Relaxed surfaces of Ti2NbSi (P42/n)

Miller indices refer to the conventional cell with roughly a = 10.1 Å, c = 5.0 Å. A slab's termination, or an adsorbate's site, needn't be the most stable one. Unless it was free, the lattice is the bulk crystal's, which may come from another functional.

A (150) slab (48 Nb, 48 Si and 96 Ti atoms), relaxed in PBEsol:
192
Lattice="5.0209 0 0 0 51.6141 0 0 0 25.7573" pbc="T T F"
Ti 2.346 22.702 7.61
Ti 2.675 48.509 7.61
Nb 1.024 14.402 7.693
Si 0.268 16.971 7.664
Nb 1.122 19.502 7.717
Nb 3.997 40.209 7.693
Si 4.753 42.778 7.664
Nb 3.899 45.31 7.717
Si 2.299 4.765 7.8
Si 2.473 9.037 7.831
Si 2.722 30.572 7.8
Si 2.548 34.844 7.831
Ti 3.4 0.848 7.876
Ti 1.06 11.161 7.906
Si 4.813 22.766 7.936
Ti 1.621 26.655 7.876
Ti 3.961 36.968 7.906
Si 0.208 48.573 7.936
Ti 4.863 5.289 8.022
Ti 0.158 31.096 8.022
Ti 4.994 8.425 8.065
Ti 0.027 34.232 8.065
Ti 1.111 2.535 8.297
Ti 3.91 28.342 8.297
Ti 3.65 13.204 8.374
Ti 2.716 16.988 8.363
Nb 3.67 20.471 8.424
Nb 3.794 25.207 8.425
Ti 1.371 39.011 8.374
Ti 2.305 42.795 8.363
Nb 1.351 46.278 8.424
Nb 1.227 51.014 8.425
Ti 2.695 6.857 9.248
Ti 2.326 32.664 9.248
Nb 3.687 3.324 9.46
Ti 3.575 10.776 9.501
Nb 1.188 24.311 9.508
Nb 1.334 29.131 9.46
Ti 1.446 36.583 9.501
Nb 3.833 50.118 9.508
Si 2.318 14.854 9.809
Ti 4.861 15.463 9.782
Ti 1.122 21.265 9.772
Si 2.703 40.661 9.809
Ti 0.16 41.27 9.782
Ti 3.899 47.072 9.772
Si 4.862 0.986 9.893
Ti 4.879 18.371 9.91
Si 0.159 26.793 9.893
Ti 0.142 44.178 9.91
Si 0.225 6.851 9.994
Ti 1.088 12.593 9.994
Si 2.318 18.981 9.977
Si 4.796 32.658 9.994
Ti 3.932 38.4 9.994
Si 2.703 44.788 9.977
Nb 1.218 9.434 10.214
Nb 3.802 35.241 10.214
Ti 3.539 23.002 10.26
Ti 1.482 48.809 10.26
Ti 2.379 1.058 10.514
Nb 1.345 4.53 10.453
Ti 2.642 26.865 10.514
Nb 3.676 30.337 10.453
Ti 2.686 16.834 11.331
Ti 2.335 42.641 11.331
Nb 3.838 8.456 11.371
Nb 3.723 13.361 11.354
Nb 1.183 34.263 11.371
Nb 1.298 39.168 11.354
Ti 3.552 20.664 11.564
Ti 1.469 46.471 11.564
Ti 3.937 5.329 11.672
Si 4.84 10.987 11.714
Ti 1.084 31.136 11.672
Si 0.181 36.795 11.714
Si 2.292 24.682 11.885
Ti 4.834 25.311 11.907
Si 2.729 50.489 11.885
Ti 0.187 51.118 11.907
Ti 0.199 2.441 12.001
Si 2.742 3.079 12.036
Si 0.209 16.844 11.96
Ti 4.822 28.248 12.001
Si 2.279 28.886 12.036
Si 4.811 42.652 11.96
Ti 1.036 22.449 12.1
Ti 3.985 48.256 12.1
Ti 1.485 7.116 12.213
Ti 3.536 32.923 12.213
Ti 2.356 11.016 12.327
Nb 1.326 14.503 12.34
Nb 1.207 19.353 12.329
Ti 2.665 36.823 12.327
Nb 3.695 40.31 12.34
Nb 3.814 45.16 12.329
Ti 2.356 0.895 13.43
Nb 3.814 18.365 13.429
Nb 3.695 23.215 13.417
Ti 2.665 26.702 13.43
Nb 1.207 44.172 13.429
Nb 1.326 49.022 13.417
Ti 1.485 4.795 13.545
Ti 3.536 30.602 13.545
Si 2.742 8.832 13.722
Ti 3.985 15.269 13.657
Si 2.279 34.639 13.722
Ti 1.036 41.076 13.657
Ti 0.199 9.469 13.757
Ti 0.187 12.407 13.85
Si 4.811 20.873 13.797
Ti 4.822 35.277 13.757
Ti 4.834 38.214 13.85
Si 0.209 46.681 13.797
Si 2.729 13.036 13.872
Si 2.292 38.843 13.872
Si 4.84 0.923 14.043
Si 0.181 26.731 14.043
Ti 3.937 6.582 14.085
Ti 1.084 32.389 14.085
Ti 1.469 17.054 14.193
Ti 3.552 42.861 14.193
Nb 3.838 3.455 14.386
Ti 2.335 20.884 14.426
Nb 1.298 24.357 14.403
Nb 1.183 29.262 14.386
Ti 2.686 46.691 14.426
Nb 3.723 50.164 14.403
Ti 2.379 10.853 15.243
Ti 2.642 36.66 15.243
Nb 1.345 7.381 15.304
Nb 3.676 33.188 15.304
Nb 1.218 2.477 15.543
Ti 1.482 14.716 15.497
Nb 3.802 28.284 15.543
Ti 3.539 40.523 15.497
Si 0.225 5.06 15.764
Si 2.703 18.737 15.78
Ti 0.142 19.347 15.847
Ti 3.932 25.125 15.763
Si 4.796 30.867 15.764
Si 2.318 44.544 15.78
Ti 4.879 45.154 15.847
Ti 1.088 50.932 15.763
Si 4.862 10.925 15.864
Si 2.703 22.864 15.948
Si 0.159 36.732 15.864
Si 2.318 48.671 15.948
Ti 3.899 16.453 15.985
Ti 0.16 22.255 15.975
Ti 1.122 42.26 15.985
Ti 4.861 48.062 15.975
Nb 3.833 13.407 16.249
Nb 1.188 39.214 16.249
Ti 3.575 1.135 16.256
Nb 3.687 8.587 16.297
Ti 1.446 26.942 16.256
Nb 1.334 34.394 16.297
Ti 2.695 5.054 16.509
Ti 2.326 30.861 16.509
Nb 1.227 12.511 17.332
Nb 1.351 17.247 17.334
Nb 3.794 38.319 17.332
Nb 3.67 43.054 17.334
Ti 2.305 20.73 17.394
Ti 1.371 24.514 17.383
Ti 2.716 46.537 17.394
Ti 3.65 50.321 17.383
Ti 1.111 9.376 17.46
Ti 3.91 35.183 17.46
Ti 4.994 3.486 17.692
Ti 4.863 6.622 17.735
Ti 0.027 29.293 17.692
Ti 0.158 32.429 17.735
Si 0.208 14.952 17.821
Si 4.813 40.759 17.821
Ti 1.06 0.75 17.851
Si 2.473 2.874 17.927
Ti 3.4 11.063 17.881
Ti 3.961 26.557 17.851
Si 2.548 28.681 17.927
Ti 1.621 36.87 17.881
Si 2.299 7.146 17.958
Nb 3.899 18.216 18.041
Si 2.722 32.953 17.958
Nb 1.122 44.023 18.041
Ti 2.675 15.016 18.148
Si 4.753 20.747 18.093
Nb 3.997 23.316 18.064
Ti 2.346 40.823 18.148
Si 0.268 46.554 18.093
Nb 1.024 49.123 18.064

A (111) slab (24 Nb, 24 Si and 48 Ti atoms), relaxed in PBEsol:
96
Lattice="11.2992 0 0 2.2311 11.0767 0 0 0 26.4017" pbc="T T F"
Ti 6.661 4.16 7.594
Si 10.41 1.159 7.736
Ti 5.153 9.034 7.758
Nb 7.284 1.395 7.871
Ti 2.482 9.923 7.85
Nb 2.006 0.678 8.004
Si 2.888 4.413 8.118
Ti 9.777 5.176 8.06
Si 5.987 6.545 8.089
Nb 8.321 7.596 8.233
Ti 11.782 3.319 8.328
Ti 11.132 8.057 8.383
Si 9.366 9.939 8.447
Nb 3.521 7.267 8.527
Ti 4.38 2.317 8.581
Ti 6.909 10.388 9.137
Ti 9 2.67 9.311
Nb 1.245 5.883 9.53
Ti 11.6 10.667 9.573
Si 6.484 3.11 9.749
Ti 4.716 4.99 9.823
Nb 7.763 5.396 9.885
Si 1.789 8.531 9.925
Nb 0.318 1.228 10.101
Si 10.021 6.622 10.078
Si 3.021 0.939 10.331
Ti 4.11 9.719 10.265
Ti 5.968 7.82 10.354
Nb 6.916 0.745 10.451
Ti 2.24 3.393 10.476
Ti 10.552 4.169 10.739
Ti 8.833 8.776 10.743
Ti 4.809 2.424 11.531
Ti 3.167 7.071 11.533
Ti 11.47 7.837 11.778
Nb 6.761 10.437 11.832
Si 10.643 10.252 11.928
Ti 7.724 3.387 12.006
Ti 9.562 1.471 12.085
Nb 2.05 10.001 12.117
Si 3.692 4.601 12.244
Si 0.587 2.666 12.33
Nb 5.953 5.765 12.312
Ti 8.969 6.21 12.426
Nb 1.189 5.347 12.62
Ti 2.045 0.563 12.683
Si 7.17 8.063 12.661
Ti 4.675 8.618 13.095
Ti 6.767 0.749 13.307
Si 4.273 1.305 13.741
Ti 9.398 8.805 13.719
Nb 10.254 4.02 13.782
Ti 2.474 3.158 13.975
Nb 5.49 3.603 14.089
Si 10.856 6.702 14.072
Si 7.751 4.767 14.158
Ti 1.88 7.897 14.317
Nb 11.624 10.444 14.284
Ti 3.718 5.981 14.396
Si 3.031 10.193 14.474
Ti 11.272 1.531 14.624
Nb 6.913 10.008 14.57
Ti 8.276 2.297 14.869
Ti 6.634 6.944 14.87
Ti 2.609 0.592 15.659
Ti 12.19 5.199 15.663
Ti 9.203 5.975 15.925
Ti 5.475 1.548 16.048
Nb 4.526 8.623 15.951
Si 8.422 8.429 16.07
Ti 9.564 10.726 16.137
Si 1.422 2.745 16.323
Nb 11.125 8.139 16.301
Si 9.654 0.837 16.477
Nb 3.68 3.972 16.516
Ti 6.727 4.377 16.579
Si 4.959 6.258 16.653
Ti 2.074 9.778 16.828
Nb 10.198 3.485 16.871
Ti 2.443 6.698 17.09
Ti 6.765 10.057 17.265
Ti 7.063 7.051 17.82
Nb 7.921 2.1 17.875
Ti 0.31 1.311 18.019
Si 4.308 10.505 17.955
Ti 10.96 6.049 18.074
Nb 3.122 1.772 18.169
Si 5.456 2.823 18.312
Ti 1.666 4.192 18.341
Si 8.555 4.955 18.283
Nb 9.437 8.69 18.397
Nb 4.159 7.973 18.531
Ti 6.289 0.334 18.644
Ti 11.192 10.522 18.552
Si 12.332 8.209 18.666
Ti 4.782 5.208 18.808
